Relaxed surfaces of KCuZrTe3 (Cmcm)

Miller indices refer to the conventional cell with roughly a = 4.1 Å, b = 16.2 Å, c = 10.9 Å. A slab's termination, or an adsorbate's site, needn't be the most stable one. Unless it was free, the lattice is the bulk crystal's, which may come from another functional.

A (010) slab (8 Cu, 8 K, 24 Te and 8 Zr atoms), relaxed in r2SCAN:
48
Lattice="8.2875 0 0 0 10.9443 0 0 0 31.3764" pbc="T T F"
K 6.197 2.736 8.248
K 0.035 8.208 8.251
Te 0.032 0.588 9.747
Te 0.032 4.884 9.747
Te 4.114 0.603 9.78
Te 4.114 4.869 9.78
Te 2.155 8.208 10.712
Te 6.136 8.208 10.682
Cu 0.016 2.736 11.214
Cu 4.119 2.736 11.239
Zr 6.221 5.477 11.733
Zr 6.221 10.939 11.733
Zr 2.101 5.479 11.774
Zr 2.101 10.938 11.774
Cu 8.274 8.208 12.204
Cu 4.153 8.208 12.358
Te 2.056 2.736 12.835
Te 6.232 2.736 12.807
Te 8.281 6.091 13.712
Te 8.281 10.325 13.712
Te 4.158 6.048 13.76
Te 4.158 10.368 13.76
K 4.148 2.736 15.702
K 8.277 2.736 15.698
K 2.068 8.208 15.675
K 6.226 8.208 15.678
Te 2.057 0.576 17.616
Te 2.057 4.896 17.616
Te 6.222 0.619 17.664
Te 6.222 4.853 17.664
Te 4.159 8.208 18.541
Te 8.271 8.208 18.57
Cu 2.063 2.736 19.019
Cu 6.229 2.736 19.172
Zr 4.115 0.007 19.602
Zr 8.282 0.005 19.644
Zr 4.115 5.466 19.602
Zr 8.282 5.467 19.644
Cu 2.096 8.208 20.137
Cu 6.2 8.208 20.163
Te 0.08 2.736 20.695
Te 4.06 2.736 20.664
Te 2.102 6.075 21.597
Te 6.184 6.061 21.629
Te 2.102 10.341 21.597
Te 6.184 10.356 21.629
K 6.18 2.736 23.125
K 0.018 8.208 23.128

A (010) slab (4 Cu, 4 K, 12 Te and 4 Zr atoms), relaxed in r2SCAN with the first 10 atoms held:
24
Lattice="4.1437 0 0 0 10.9443 0 0 0 29.3868" pbc="T T F"
Zr 2.072 0 11.745
Zr 2.072 5.472 11.745
Cu 0 8.208 12.238
Te 2.072 2.736 12.842
Te 0 6.085 13.721
Te 0 10.332 13.721
K 0 2.736 15.71
K 2.072 8.208 15.666
Te 2.072 0.612 17.656
Te 2.072 4.86 17.656
K 0 8.208 8.133
K 2.072 2.736 8.233
Te 0 0.573 9.707
Te 0 4.899 9.707
Te 2.072 8.208 10.678
Cu 0 2.736 11.232
Te 0 8.208 18.461
Cu 2.072 2.736 19.167
Zr 0 0.005 19.69
Zr 0 5.467 19.69
Cu 2.072 8.208 20.036
Te 0 2.736 20.785
Te 2.072 6.16 21.572
Te 2.072 10.256 21.572

A (011) slab (6 Cu, 6 K, 18 Te and 6 Zr atoms), relaxed in r2SCAN:
36
Lattice="4.1437 0 0 0 19.1976 0 0 0 29.6097" pbc="T T F"
Cu 0 1.296 8.267
Te 2.072 2.684 8.323
Te 0 18.027 8.664
Te 2.072 7.897 9.679
Zr 2.072 0.315 10.069
K 0 4.75 10.262
Te 2.072 11.745 10.315
K 0 14.661 10.519
Zr 0 9.747 10.557
Te 0 1.486 11.852
Te 2.072 17.063 11.956
Cu 2.072 7.98 12.273
Cu 0 18.288 12.92
Te 2.072 5.535 13.119
Te 0 9.282 13.293
Te 0 14.352 14.112
K 2.072 1.748 14.613
Zr 0 6.719 14.805
Zr 2.072 16.318 14.805
K 2.072 11.69 14.996
Te 0 18.284 15.497
Te 0 4.156 16.317
Te 2.072 7.903 16.491
Cu 0 14.347 16.69
Cu 2.072 5.458 17.337
Te 2.072 15.573 17.654
Te 0 11.952 17.758
Zr 0 3.692 19.052
K 0 17.975 19.09
Te 2.072 1.693 19.294
K 0 8.688 19.347
Zr 2.072 13.123 19.541
Te 2.072 5.541 19.931
Te 0 14.608 20.945
Te 2.072 10.754 21.286
Cu 0 12.142 21.343

A (130) slab (8 Cu, 8 K, 24 Te and 8 Zr atoms), relaxed in r2SCAN with the first 20 atoms held:
48
Lattice="10.0412 0 0 0 10.9443 0 0 0 27.9673" pbc="T T F"
Te 1.485 2.736 11.677
Te 5.18 0.612 11.952
Te 5.18 4.86 11.952
Zr 2.346 0 12.356
Zr 2.346 5.472 12.356
Te 9.553 6.085 12.761
Te 9.553 10.332 12.761
Te 3.208 8.208 13.035
K 6.743 8.208 13.184
Cu 0.676 8.208 13.678
Cu 1.451 2.736 14.289
K 5.426 2.736 14.784
Te 8.961 2.736 14.932
Te 2.615 0.612 15.206
Te 2.615 4.86 15.206
Zr 9.822 0 15.611
Zr 9.822 5.472 15.611
Te 6.988 6.085 16.015
Te 6.988 10.332 16.015
Te 0.643 8.208 16.29
K 0.37 2.736 8.187
Te 7.618 0.545 8.42
Te 3.92 2.736 8.365
Cu 6.424 2.736 8.395
Te 7.618 4.927 8.42
Zr 4.993 0.101 9.261
Zr 4.993 5.372 9.261
Te 5.629 8.208 9.366
Te 2.134 6.065 9.486
Te 2.134 10.351 9.486
K 9.256 8.208 9.606
Cu 3.222 8.208 10.448
Cu 4.01 2.736 10.968
K 8.034 2.736 11.431
K 4.135 8.208 16.536
Cu 8.158 8.208 16.999
Cu 8.947 2.736 17.519
K 2.913 2.736 18.362
Te 10.035 0.593 18.482
Te 10.035 4.879 18.482
Te 6.539 2.736 18.602
Zr 7.176 5.573 18.707
Zr 7.176 10.844 18.707
Te 4.551 6.017 19.547
Te 4.551 10.399 19.547
Cu 5.745 8.208 19.572
Te 8.248 8.208 19.602
K 1.757 8.208 19.78
